Relaxed structures from a DFT study of these cases:
- interstitial H in Ti2CN (I41/amd)
- a neutral C vacancy in Ti2CN (I41/amd); reconstructed, with one N atom moved from its own site to a site of C
- H trapped at a vacancy of C in Ti2CN (I41/amd)
- a neutral N vacancy in Ti2CN (I41/amd)
- H trapped at a vacancy of N in Ti2CN (I41/amd)
- a neutral Ti vacancy in Ti2CN (I41/amd)
- H trapped at a vacancy of Ti in Ti2CN (I41/amd)
- H migration by the interstitial mechanism in Ti2CN (I41/amd)

They can include metastable forms, forms that only their symmetry keeps from distorting, and reference structures, such as a clean host or a free molecule. Many lattices were held, and may come from another functional. Learned potentials proposed many of the starting structures, and made any amorphous part.

A perfect crystal (Ti2CN), loosely relaxed in PBEsol with the lattice free:
{"group": "I4_1/amd", "origin": 2, "cell": {"a": 4.243, "c": 8.517}, "sites": [["C", "4b", 0, 0.25, 0.375], ["N", "4a", 0, 0.25, 0.875], ["Ti", "8e", 0, 0.25, 0.1265]]}

A perfect crystal (Ti2CN), loosely relaxed in RPBE with the lattice free:
{"group": "I4_1/amd", "origin": 2, "cell": {"a": 4.31, "c": 8.661}, "sites": [["C", "4b", 0, 0.25, 0.375], ["N", "4a", 0, 0.25, 0.875], ["Ti", "8e", 0, 0.25, 0.1277]]}

A perfect crystal (Ti2CN), loosely relaxed in r2SCAN+rVV10 with the lattice free:
{"group": "I4_1/amd", "origin": 2, "cell": {"a": 4.27, "c": 8.577}, "sites": [["C", "4a", 0, 0.25, 0.875], ["N", "4b", 0, 0.25, 0.375], ["Ti", "8e", 0, 0.25, 0.1225]]}

A perfect crystal (Ti2CN), loosely relaxed in r2SCAN with the lattice free:
{"group": "I4_1/amd", "origin": 2, "cell": {"a": 4.277, "c": 8.593}, "sites": [["C", "4b", 0, 0.25, 0.375], ["N", "4a", 0, 0.25, 0.875], ["Ti", "8e", 0, 0.25, 0.1277]]}

A supercell (32 C, 1 H, 32 N and 64 Ti atoms), relaxed in r2SCAN:
129
Lattice="-8.5547 -8.5547 0 8.5547 -8.5547 0 0 8.5547 8.5935" pbc="T T T"
Ti 0.005 -14.972 0.023
C 0.001 -12.831 0
N -6.413 -10.692 0.001
Ti -4.276 -10.689 0.023
Ti 0.001 -10.692 0.022
N 2.137 -10.693 0
Ti 4.274 -10.689 0.029
N 6.415 -10.689 0.002
C -8.553 -8.553 0.001
C -4.276 -8.554 -0.001
C 0 -8.558 0.001
C 4.275 -8.552 0.003
Ti -4.275 -6.417 0.024
Ti 0.004 -6.423 0.031
N 2.143 -6.42 0.004
Ti 4.275 -6.42 0.027
Ti -2.137 -4.279 0.001
C 0.008 -4.281 0.009
Ti 0.002 -2.136 0.019
Ti 0.012 -12.834 2.12
C -4.279 -10.691 2.145
C -0.001 -10.695 2.15
Ti -4.279 -8.552 2.123
Ti 0.002 -8.555 2.127
Ti 4.272 -8.558 2.126
C -8.552 -6.417 2.146
C -4.276 -6.416 2.147
C 4.274 -6.42 2.145
Ti -4.277 -4.277 2.126
Ti 0.003 -4.277 2.128
Ti 4.261 -4.278 2.115
N 6.411 -4.282 2.143
C -4.278 -2.139 2.15
C 0.001 -2.138 2.149
N -2.138 -0.003 2.149
Ti 0.005 -0.001 2.125
N 2.14 0 2.15
Ti -2.139 -10.681 2.168
Ti 2.139 -10.692 2.173
N -2.138 -8.555 2.15
N 2.138 -8.557 2.152
Ti -6.414 -6.419 2.17
Ti -2.137 -6.422 2.174
C 0.001 -6.418 2.152
Ti 2.137 -6.423 2.173
Ti 6.415 -6.433 2.161
N -6.416 -4.278 2.151
N -2.136 -4.275 2.151
N 2.138 -4.278 2.151
Ti -2.137 -2.132 2.172
Ti 2.138 -2.133 2.172
Ti 6.368 -4.31 4.218
Ti -0.001 -10.7 4.276
N -4.278 -8.552 4.293
Ti -2.139 -8.551 4.314
N -0.001 -8.557 4.298
Ti 2.137 -8.556 4.321
C -6.413 -6.417 4.297
Ti -4.276 -6.418 4.269
C -2.138 -6.413 4.297
Ti 0.001 -6.415 4.274
C 2.136 -6.418 4.298
Ti 4.271 -6.428 4.267
C 6.413 -6.422 4.288
N -8.551 -4.284 4.29
Ti -6.408 -4.279 4.317
N -4.274 -4.278 4.295
Ti -2.139 -4.279 4.319
N -0.001 -4.276 4.297
Ti 2.143 -4.278 4.318
N 4.273 -4.281 4.287
C -6.416 -2.141 4.3
Ti -4.276 -2.136 4.273
C -2.137 -2.141 4.298
Ti 0.001 -2.139 4.274
C 2.137 -2.138 4.298
Ti 4.277 -2.131 4.269
C 6.409 -2.137 4.295
N -4.278 -0.004 4.294
Ti -2.136 0.002 4.316
N 0.001 -0.002 4.295
Ti 2.138 0.001 4.318
Ti 0.003 2.146 4.268
H 7.036 -3.656 5.794
C -2.142 -8.54 6.448
N -4.274 -6.413 6.447
Ti -2.14 -6.417 6.422
N 0.002 -6.414 6.448
Ti 2.14 -6.418 6.422
C -2.134 -4.274 6.444
C 2.136 -4.276 6.444
Ti -6.409 -2.134 6.422
N -4.274 -2.139 6.446
Ti -2.139 -2.135 6.421
N 0 -2.14 6.446
Ti 2.141 -2.136 6.42
N 4.274 -2.132 6.447
Ti 6.375 -2.048 6.446
C -6.416 -0.001 6.445
C -2.136 -0.004 6.443
C 2.138 -0.001 6.445
N -4.274 2.142 6.443
Ti -2.142 2.114 6.41
Ti 2.154 2.128 6.422
Ti 0.006 -8.548 6.472
C -6.402 -4.281 6.451
Ti -4.274 -4.279 6.471
Ti 0.003 -4.279 6.47
Ti 4.255 -4.28 6.472
Ti -4.277 0 6.469
Ti 0.003 0.003 6.469
Ti 4.267 0.015 6.472
N 0.007 2.137 6.451
Ti 0.088 4.234 6.513
C -2.16 4.254 6.473
N 0.003 6.417 6.453
N -2.138 -6.412 8.591
C -4.274 -4.276 8.592
Ti -2.139 -4.28 8.574
Ti 2.141 -4.277 8.572
N -2.137 -2.139 8.591
Ti -6.414 0.001 8.57
Ti -2.138 0.002 8.57
Ti 2.138 -0.002 8.573
Ti 6.416 0.011 8.579
N -6.414 2.139 8.592
N -2.136 2.142 8.59
C -4.274 4.279 8.592
Ti 2.151 4.276 8.586

A supercell (31 C, 32 N and 64 Ti atoms), relaxed in r2SCAN:
127
Lattice="-8.5547 -8.5547 0 8.5547 -8.5547 0 0 8.5547 8.5935" pbc="T T T"
Ti -0.012 -14.969 0.048
Ti -4.276 -10.697 0.025
N -2.139 -10.689 -0.001
Ti 0.001 -10.699 0.028
Ti 4.286 -10.677 0.038
C -4.281 -8.554 0.001
C -0.004 -8.554 0.001
C 4.289 -8.554 0.008
Ti -4.276 -6.411 0.025
N -2.139 -6.42 -0.001
Ti 0.001 -6.409 0.028
Ti 4.286 -6.431 0.038
N 6.423 -6.43 0.006
N -2.131 -2.124 0.006
Ti -0.012 -2.139 0.048
N 0 0 0
Ti 0.022 -12.835 2.13
C -4.277 -10.69 2.148
C -0.002 -10.69 2.149
C 4.286 -10.682 2.148
N -6.424 -8.554 2.137
Ti -4.284 -8.554 2.128
N -2.139 -8.554 2.148
Ti 0.004 -8.554 2.129
N 2.142 -8.554 2.143
Ti 4.155 -8.554 2.144
C -4.277 -6.418 2.148
C -0.002 -6.419 2.149
C 4.286 -6.426 2.148
N -6.416 -4.277 2.149
Ti -4.301 -4.275 2.128
Ti 0.022 -4.274 2.129
N 2.138 -4.277 2.149
Ti 4.254 -4.278 2.128
C -0.011 -2.122 2.144
Ti 0.12 0 2.134
C -0.012 2.123 2.144
Ti -2.139 -10.709 2.171
Ti 2.134 -10.718 2.172
Ti -6.413 -6.392 2.171
Ti -2.139 -6.4 2.171
Ti 2.134 -6.39 2.172
Ti 6.414 -6.295 2.154
N -2.139 -4.275 2.154
N 6.415 -4.279 2.154
Ti -2.14 -2.258 2.154
Ti 2.142 -2.162 2.171
C -2.139 -10.688 4.298
Ti -0.002 -10.702 4.269
N -4.274 -8.554 4.297
Ti -2.138 -8.554 4.319
N -0.004 -8.554 4.31
Ti 2.131 -8.554 4.331
Ti -4.277 -6.411 4.273
C -2.139 -6.42 4.298
Ti -0.002 -6.407 4.269
C 2.137 -6.414 4.3
Ti 4.293 -6.427 4.26
N -8.553 -4.273 4.301
Ti -6.417 -4.277 4.33
N -4.28 -4.281 4.299
Ti -2.139 -4.275 4.33
N 0.002 -4.281 4.301
Ti 2.138 -4.277 4.33
N 4.274 -4.273 4.299
Ti 6.415 -4.279 4.33
C -6.418 -2.14 4.3
Ti -4.261 -2.126 4.26
C -2.139 -2.13 4.288
Ti -0.017 -2.126 4.257
C 2.139 -2.139 4.299
Ti 4.278 -2.143 4.273
N -4.275 0 4.294
N -0.003 0 4.284
Ti 2.142 0 4.329
C -2.139 2.131 4.288
Ti -0.017 2.127 4.257
C 2.139 2.14 4.3
Ti -2.139 0 4.384
Ti -2.138 -6.404 6.424
Ti 2.138 -6.411 6.421
C -2.138 -4.277 6.446
C 2.138 -4.276 6.446
Ti -2.139 -2.154 6.429
Ti 6.417 -2.15 6.424
Ti -6.417 -2.143 6.421
N -4.279 -2.14 6.449
N 0.001 -2.139 6.449
Ti 2.138 -2.143 6.42
N 4.274 -2.14 6.445
C -6.419 0 6.447
C -2.138 0 6.433
C 2.138 0 6.445
N -4.279 2.141 6.449
N 0.002 2.14 6.449
Ti 2.138 2.144 6.42
N 4.274 2.14 6.445
Ti -2.139 2.155 6.429
C -2.138 4.278 6.446
C 2.138 4.277 6.446
Ti 0.012 -8.554 6.461
N 0.003 -6.422 6.453
Ti -4.281 -4.278 6.47
Ti 0.003 -4.278 6.471
Ti 4.274 -4.276 6.47
Ti -4.287 0 6.465
Ti 0.008 0 6.468
Ti 4.266 0 6.463
C 6.421 0 6.46
Ti 0.003 4.279 6.471
N 0.003 6.422 6.453
Ti 6.414 0 8.504
N 2.134 -6.421 8.59
Ti -2.141 -4.275 8.562
C 0.001 -4.283 8.592
Ti 2.14 -4.275 8.561
C 4.275 -4.277 8.592
N -6.42 -2.133 8.59
N 2.135 -2.14 8.59
Ti -6.405 0 8.551
Ti -2.141 0 8.574
Ti 2.139 0 8.559
N 2.135 2.141 8.59
Ti -2.141 4.275 8.562
C 0.001 4.283 8.592
Ti 2.14 4.275 8.561
C 4.275 4.278 8.592

A supercell (31 C, 32 N and 64 Ti atoms), relaxed in r2SCAN:
127
Lattice="-8.5547 -8.5547 0 8.5547 -8.5547 0 0 8.5547 8.5935" pbc="T T T"
Ti 0 -14.888 0.012
C 0 -12.847 0.003
Ti -4.27 -10.706 0.025
Ti 0 -10.707 0.026
Ti 4.269 -10.706 0.025
C 0 -8.554 0
Ti -4.27 -6.402 0.025
Ti 0 -6.401 0.026
Ti 4.269 -6.402 0.025
C -4.278 -4.277 0
C 0 -4.261 0.003
C 4.277 -4.277 0
Ti 0 -2.221 0.012
Ti 0 -12.838 2.148
C 0 -10.691 2.145
Ti -4.27 -8.554 2.144
N -2.138 -8.554 2.147
Ti 0 -8.554 2.141
N 2.137 -8.554 2.147
Ti 4.27 -8.554 2.144
C -4.277 -6.415 2.149
C 0 -6.418 2.145
C 4.277 -6.415 2.149
C 8.554 -6.432 2.131
Ti -4.278 -4.277 2.128
Ti 0 -4.27 2.148
Ti 4.277 -4.277 2.128
C -4.278 -2.139 2.149
C 0 -2.122 2.131
C 4.277 -2.139 2.149
N -2.127 0 2.139
N 2.126 0 2.139
Ti -2.138 -10.699 2.174
Ti 2.137 -10.699 2.174
Ti -6.431 -6.428 2.158
Ti -2.138 -6.41 2.174
Ti 2.137 -6.41 2.174
Ti 6.43 -6.428 2.158
N -6.415 -4.275 2.152
N -2.141 -4.279 2.152
N 2.14 -4.279 2.152
N 6.414 -4.275 2.152
Ti -2.125 -2.126 2.158
Ti 2.124 -2.126 2.158
Ti 0 0 2.271
N 0 -12.83 4.296
Ti 0 -10.717 4.277
Ti -2.163 -8.554 4.311
N -0.001 -8.554 4.306
Ti 2.162 -8.554 4.311
C -6.414 -6.414 4.298
Ti -4.277 -6.404 4.273
C -2.141 -6.413 4.298
Ti 0 -6.392 4.277
C 2.141 -6.413 4.298
Ti 4.277 -6.404 4.273
C 6.413 -6.414 4.298
Ti -6.406 -4.277 4.319
N -4.278 -4.277 4.295
Ti -2.15 -4.277 4.319
N 0 -4.278 4.296
Ti 2.149 -4.277 4.319
N 4.277 -4.277 4.295
Ti 6.405 -4.277 4.319
Ti -4.278 -2.151 4.273
Ti 0 -2.163 4.284
Ti 4.277 -2.151 4.273
C -6.414 -2.141 4.298
C -2.142 -2.14 4.298
C 2.141 -2.14 4.298
C 6.413 -2.141 4.298
N -4.278 0 4.296
Ti -2.16 0 4.315
N 0 0 4.289
Ti 2.159 0 4.315
N 4.277 0 4.297
Ti 0 2.164 4.284
Ti -0.001 -8.554 6.326
Ti -2.13 -6.432 6.435
Ti 2.129 -6.432 6.435
C -2.14 -4.277 6.445
Ti 0 -4.276 6.45
C 2.139 -4.277 6.445
Ti -6.426 -2.122 6.435
N -4.275 -2.14 6.444
Ti -2.143 -2.14 6.42
N 0 -2.135 6.449
Ti 2.142 -2.14 6.42
N 4.274 -2.14 6.444
Ti 6.425 -2.122 6.435
Ti -4.278 0 6.449
C -2.137 0 6.448
C 2.136 0 6.448
Ti 4.277 0 6.449
N -4.275 2.141 6.444
Ti -2.143 2.141 6.42
N 0 2.136 6.449
Ti 2.142 2.141 6.42
N 4.274 2.141 6.444
C -2.14 4.277 6.445
Ti 0 4.277 6.45
C 2.139 4.277 6.445
N 0 -6.432 6.462
Ti -4.278 -4.277 6.466
Ti 4.277 -4.277 6.466
C -6.429 0 6.459
Ti 0 0 6.454
C 6.429 0 6.459
N 0 6.433 6.462
Ti -2.151 -4.277 8.57
Ti 2.15 -4.277 8.57
N -6.43 -2.123 8.592
N -2.137 -2.135 8.592
N 2.136 -2.135 8.592
N 6.429 -2.123 8.592
Ti -6.329 0 8.583
C -4.293 0 8.591
Ti -2.145 0 8.57
Ti 2.144 0 8.57
C 4.293 0 8.591
Ti 6.329 0 8.582
N -6.43 2.124 8.592
N -2.137 2.136 8.592
N 2.136 2.136 8.592
N 6.429 2.124 8.592
Ti -2.151 4.278 8.57
Ti 2.15 4.277 8.57

A supercell (31 C, 32 N and 64 Ti atoms), relaxed in r2SCAN:
127
Lattice="-8.5547 -8.5547 0 8.5547 -8.5547 0 0 8.5547 8.5935" pbc="T T T"
Ti 0.022 -14.962 0.032
C -4.276 -12.83 0.001
C -0.002 -12.835 0.001
Ti -4.282 -10.694 0.021
N -2.139 -10.694 0.002
Ti 0.005 -10.698 0.023
N 2.142 -10.693 0.005
Ti 4.154 -10.695 0.006
C -4.282 -8.556 0
C -0.001 -8.555 0.001
C 4.294 -8.566 0.001
N -6.421 -6.421 0
Ti -4.301 -6.412 0.022
Ti 0.022 -6.41 0.024
N 2.138 -6.416 0
Ti 4.255 -6.418 0.022
C -4.268 -4.266 0.001
C -0.01 -4.26 0.001
Ti 0.119 -2.14 0.014
N 2.132 -2.132 0.006
N -0.008 -0.007 0
Ti 0.002 -12.832 2.126
C -4.274 -10.693 2.146
C -0.005 -10.692 2.148
C 4.28 -10.693 2.142
Ti -4.279 -8.552 2.124
N -2.139 -8.558 2.149
Ti 0.001 -8.554 2.124
Ti 4.289 -8.572 2.111
C 4.275 -6.416 2.15
Ti -4.268 -4.26 2.112
N -2.139 -4.27 2.144
Ti -0.01 -4.258 2.112
Ti 4.275 -4.279 2.123
C -0.005 -2.133 2.137
N -2.131 -0.009 2.136
Ti -0.011 -0.02 2.114
N 2.134 0.003 2.145
C 0.001 2.135 2.147
Ti -2.14 -10.693 2.17
Ti 2.136 -10.693 2.185
N 2.134 -8.552 2.152
Ti -6.416 -6.415 2.182
C -4.28 -6.417 2.151
Ti -2.14 -6.417 2.182
C 0.001 -6.417 2.151
Ti 2.138 -6.416 2.182
Ti 6.415 -6.416 2.18
N -6.421 -4.28 2.153
N 2.141 -4.279 2.152
N 6.415 -4.274 2.15
Ti -2.14 -2.139 2.237
Ti 2.139 -2.138 2.183
Ti 0.008 -10.696 4.276
N -4.281 -8.553 4.293
N 0.002 -8.552 4.307
Ti 2.138 -8.551 4.323
N 4.274 -8.552 4.297
Ti -2.139 -8.54 4.314
Ti -4.281 -6.415 4.273
C -2.139 -6.415 4.298
Ti 0.002 -6.412 4.271
C 2.138 -6.416 4.298
Ti 4.274 -6.416 4.273
Ti -6.418 -4.28 4.322
N -4.281 -4.279 4.298
Ti -2.139 -4.289 4.32
N 0.002 -4.281 4.299
Ti 2.138 -4.281 4.322
N 4.275 -4.279 4.294
Ti 6.416 -4.292 4.312
C -6.417 -2.138 4.298
Ti -4.291 -2.139 4.281
C -2.139 -2.138 4.287
Ti 0.012 -2.139 4.278
C 2.138 -2.138 4.297
Ti 4.267 -2.139 4.276
C 6.415 -2.138 4.309
Ti -2.141 0.011 4.32
N 0.003 0.003 4.286
Ti 2.141 0.004 4.323
C -2.139 2.138 4.297
Ti 0.002 2.14 4.271
C 2.138 2.138 4.298
N 0.001 4.276 4.295
C 2.134 -8.553 6.447
N -4.28 -6.412 6.444
Ti -2.138 -6.418 6.413
Ti 2.136 -6.415 6.413
N 4.274 -6.419 6.443
C -2.139 -4.273 6.447
C 2.137 -4.279 6.443
Ti -6.412 -2.139 6.413
N -4.275 -2.138 6.445
Ti -2.139 -2.139 6.424
N -0.004 -2.138 6.446
Ti 2.131 -2.14 6.412
N 4.279 -2.139 6.448
Ti 6.415 -2.14 6.357
C -2.138 -0.004 6.446
C 2.137 0.002 6.443
Ti -2.138 2.142 6.411
N 0.002 2.135 6.444
Ti 2.137 2.14 6.413
C 2.138 4.276 6.444
Ti -0.019 -8.569 6.482
N 0.002 -6.42 6.45
Ti -4.276 -4.283 6.471
Ti -0.002 -4.28 6.471
Ti 4.293 -4.265 6.483
N 8.55 -2.13 6.456
Ti -4.275 0.006 6.468
Ti -0.003 0.003 6.47
Ti 4.294 -0.012 6.482
C 6.421 -0.009 6.46
C -2.139 4.285 6.455
Ti -0.017 4.293 6.485
N -2.133 -6.422 8.589
Ti -2.14 -4.292 8.572
Ti 2.135 -4.301 8.571
Ti -6.402 0.023 8.562
Ti -2.143 0.016 8.571
Ti 2.137 0.024 8.57
Ti 6.415 0.117 8.582
N -2.139 2.142 8.589
Ti -2.141 4.158 8.588
Ti 2.141 4.255 8.571

A supercell (31 C, 1 H, 32 N and 64 Ti atoms), relaxed in r2SCAN:
128
Lattice="-8.5547 -8.5547 0 8.5547 -8.5547 0 0 8.5547 8.5935" pbc="T T T"
Ti -0.01 -14.969 0.046
Ti -4.275 -10.697 0.026
N -2.139 -10.691 0
Ti 0 -10.699 0.028
Ti 4.285 -10.68 0.036
C -4.281 -8.555 0
C -0.004 -8.555 0.001
C 4.287 -8.555 0.006
Ti -4.275 -6.413 0.026
N -2.139 -6.42 0
Ti 0 -6.411 0.028
Ti 4.285 -6.431 0.036
N 6.423 -6.431 0.007
N -2.131 -2.125 0.007
Ti -0.01 -2.142 0.046
Ti 0.023 -12.837 2.129
C -4.277 -10.691 2.148
C -0.001 -10.691 2.149
N -6.42 -8.555 2.136
Ti -4.287 -8.555 2.127
N -2.14 -8.555 2.148
Ti 0.007 -8.555 2.129
N 2.138 -8.555 2.143
Ti 4.149 -8.555 2.14
C -4.277 -6.419 2.148
C -0.001 -6.419 2.149
C 4.286 -6.427 2.148
N -6.416 -4.278 2.149
Ti -4.301 -4.275 2.128
Ti 0.023 -4.273 2.129
N 2.139 -4.278 2.149
Ti 4.254 -4.281 2.128
C -4.268 -2.128 2.148
C -0.011 -2.124 2.144
H -2.132 -0.004 2.138
Ti 0.124 -0.001 2.131
C -0.012 2.123 2.144
Ti -2.139 -10.71 2.172
Ti 2.135 -10.719 2.173
Ti -6.414 -6.393 2.171
Ti -2.139 -6.4 2.172
Ti 2.135 -6.391 2.173
Ti 6.415 -6.292 2.157
N -2.139 -4.279 2.155
N 6.415 -4.277 2.154
Ti -2.139 -2.263 2.157
Ti 2.141 -2.163 2.171
C -2.139 -10.69 4.298
Ti -0.002 -10.701 4.269
N -4.275 -8.555 4.296
Ti -2.138 -8.555 4.323
N -0.003 -8.555 4.309
Ti 2.133 -8.555 4.331
Ti -4.276 -6.414 4.272
C -2.139 -6.42 4.298
Ti -0.002 -6.41 4.269
C 2.137 -6.415 4.3
Ti 4.292 -6.428 4.261
Ti -6.416 -4.278 4.33
N -4.28 -4.281 4.299
Ti -2.139 -4.274 4.331
N 0.002 -4.281 4.301
Ti 2.138 -4.278 4.33
N 4.275 -4.275 4.299
Ti 6.416 -4.282 4.331
C -6.418 -2.141 4.3
Ti -4.263 -2.128 4.261
C -2.139 -2.132 4.288
Ti -0.014 -2.127 4.258
C 2.139 -2.14 4.299
Ti 4.278 -2.142 4.272
N -4.276 -0.001 4.296
N -0.001 0 4.286
Ti 2.14 -0.001 4.329
C -2.139 2.13 4.288
Ti -0.015 2.126 4.258
C 2.139 2.139 4.299
N 0.002 4.28 4.301
Ti -2.139 -0.001 4.393
Ti -2.138 -6.404 6.423
Ti 2.139 -6.411 6.42
C -2.138 -4.279 6.446
C 2.138 -4.277 6.446
Ti -2.139 -2.155 6.428
Ti 6.417 -2.152 6.423
Ti -6.416 -2.145 6.42
N -4.279 -2.141 6.448
N 0.002 -2.141 6.449
Ti 2.138 -2.145 6.419
N 4.274 -2.141 6.445
C -6.419 -0.001 6.447
C -2.138 -0.001 6.439
C 2.137 -0.001 6.445
N -4.279 2.14 6.448
N 0.002 2.14 6.449
Ti 2.138 2.144 6.419
N 4.274 2.14 6.445
Ti -2.139 2.154 6.428
C -2.138 4.278 6.446
C 2.138 4.276 6.446
Ti 0.012 -8.555 6.463
N 0.003 -6.422 6.453
Ti -4.281 -4.279 6.47
Ti 0.004 -4.279 6.471
Ti 4.274 -4.277 6.47
Ti -4.287 -0.001 6.465
Ti 0.008 -0.001 6.468
Ti 4.267 -0.001 6.464
C 6.421 -0.001 6.454
Ti 0.004 4.278 6.471
N 0.003 6.421 6.453
Ti 6.413 -0.001 8.493
N 2.134 -6.421 8.59
Ti -2.141 -4.277 8.561
C 0.001 -4.284 8.592
Ti 2.141 -4.276 8.56
C 4.275 -4.278 8.592
N -6.42 -2.134 8.59
N 2.135 -2.141 8.591
Ti -6.406 0 8.551
Ti -2.141 -0.001 8.571
Ti 2.14 -0.001 8.559
N 2.135 2.14 8.591
Ti -2.141 4.276 8.561
C 0.001 4.283 8.592
Ti 2.141 4.274 8.56
C 4.275 4.277 8.592
N 0.001 8.554 8.592

A supercell (31 C, 1 H, 32 N and 64 Ti atoms), relaxed in r2SCAN:
128
Lattice="-8.5547 -8.5547 0 8.5547 -8.5547 0 0 8.5547 8.5935" pbc="T T T"
Ti 0 -14.886 0.014
C -0.001 -12.842 0.003
Ti -4.272 -10.705 0.025
Ti 0 -10.709 0.027
Ti 4.272 -10.705 0.025
C 0 -8.555 0.001
N -6.429 -6.429 -0.001
Ti -4.272 -6.404 0.025
Ti 0 -6.4 0.027
N 2.136 -6.418 -0.001
Ti 4.272 -6.404 0.025
C -4.278 -4.277 0
C 0 -4.267 0.003
C 4.277 -4.277 0
Ti 0 -2.223 0.014
Ti 0 -12.841 2.146
C 0 -10.691 2.146
Ti -4.273 -8.554 2.143
N -2.137 -8.555 2.148
Ti 0 -8.555 2.142
N 2.136 -8.555 2.148
Ti 4.272 -8.555 2.143
C -4.278 -6.415 2.149
C 0 -6.418 2.146
C 4.277 -6.415 2.149
C 8.554 -6.431 2.131
Ti -4.278 -4.277 2.129
Ti 0 -4.268 2.146
Ti 4.277 -4.277 2.129
C -4.278 -2.14 2.149
C 0 -2.123 2.131
C 4.277 -2.14 2.149
N -2.129 0 2.14
N 2.128 0 2.141
Ti -2.138 -10.696 2.173
Ti 2.137 -10.696 2.173
Ti -6.428 -6.427 2.161
Ti -2.138 -6.413 2.173
Ti 2.137 -6.413 2.173
Ti 6.427 -6.427 2.161
N -6.415 -4.276 2.152
N -2.141 -4.279 2.152
N 2.14 -4.279 2.152
N 6.414 -4.276 2.152
Ti -2.128 -2.127 2.161
Ti 2.127 -2.127 2.161
Ti -0.001 0 2.267
Ti 0 -10.715 4.278
Ti -2.159 -8.554 4.316
N 0 -8.555 4.302
Ti 2.158 -8.554 4.316
C -6.414 -6.414 4.298
Ti -4.278 -6.404 4.273
C -2.141 -6.413 4.297
Ti 0 -6.394 4.278
C 2.14 -6.413 4.297
Ti 4.277 -6.404 4.273
C 6.413 -6.414 4.298
Ti -6.407 -4.277 4.32
N -4.278 -4.277 4.296
Ti -2.149 -4.278 4.32
N -0.001 -4.279 4.296
Ti 2.148 -4.278 4.32
N 4.277 -4.277 4.296
Ti 6.406 -4.277 4.32
N 8.554 -4.276 4.296
Ti -4.278 -2.15 4.273
Ti 0 -2.16 4.28
Ti 4.277 -2.15 4.273
C -6.414 -2.141 4.297
C -2.142 -2.14 4.298
C 2.141 -2.14 4.298
C 6.413 -2.141 4.297
N -4.277 0 4.297
Ti -2.157 0 4.313
N 0 0 4.292
Ti 2.156 0 4.314
N 4.276 0 4.297
Ti 0 2.16 4.28
Ti -0.001 -8.555 6.329
Ti -2.132 -6.43 6.433
Ti 2.131 -6.43 6.433
C -2.139 -4.277 6.445
C 2.139 -4.277 6.445
Ti -6.424 -2.125 6.433
N -4.275 -2.14 6.444
Ti -2.142 -2.139 6.42
N 0 -2.136 6.448
Ti 2.141 -2.139 6.42
N 4.274 -2.14 6.444
Ti 6.423 -2.125 6.433
C -2.137 0 6.447
C 2.136 0 6.447
N -4.275 2.141 6.444
Ti -2.142 2.139 6.42
N 0 2.136 6.448
Ti 2.141 2.139 6.42
N 4.275 2.14 6.444
C -2.139 4.277 6.445
C 2.139 4.278 6.445
N 0 -6.431 6.461
Ti -4.278 -4.277 6.465
Ti 0 -4.279 6.451
Ti 4.277 -4.277 6.465
C -6.428 0 6.457
Ti -4.282 0 6.451
Ti 0 0 6.454
Ti 4.28 0 6.451
C 6.427 0 6.457
Ti 0 4.279 6.451
N 0 6.431 6.462
Ti -2.15 -4.28 8.57
Ti 2.149 -4.28 8.57
N -2.137 -2.136 8.593
N 2.136 -2.136 8.593
N 6.428 -2.125 8.592
Ti -6.326 0 8.58
C -4.287 0 8.592
Ti -2.149 0 8.569
Ti 2.148 0 8.569
C 4.286 0 8.592
Ti 6.325 0 8.58
H 8.553 -0.001 8.592
N -2.137 2.137 8.593
N 6.428 2.126 8.592
Ti -2.15 4.28 8.57
Ti 2.149 4.28 8.57
N 2.126 6.429 8.592
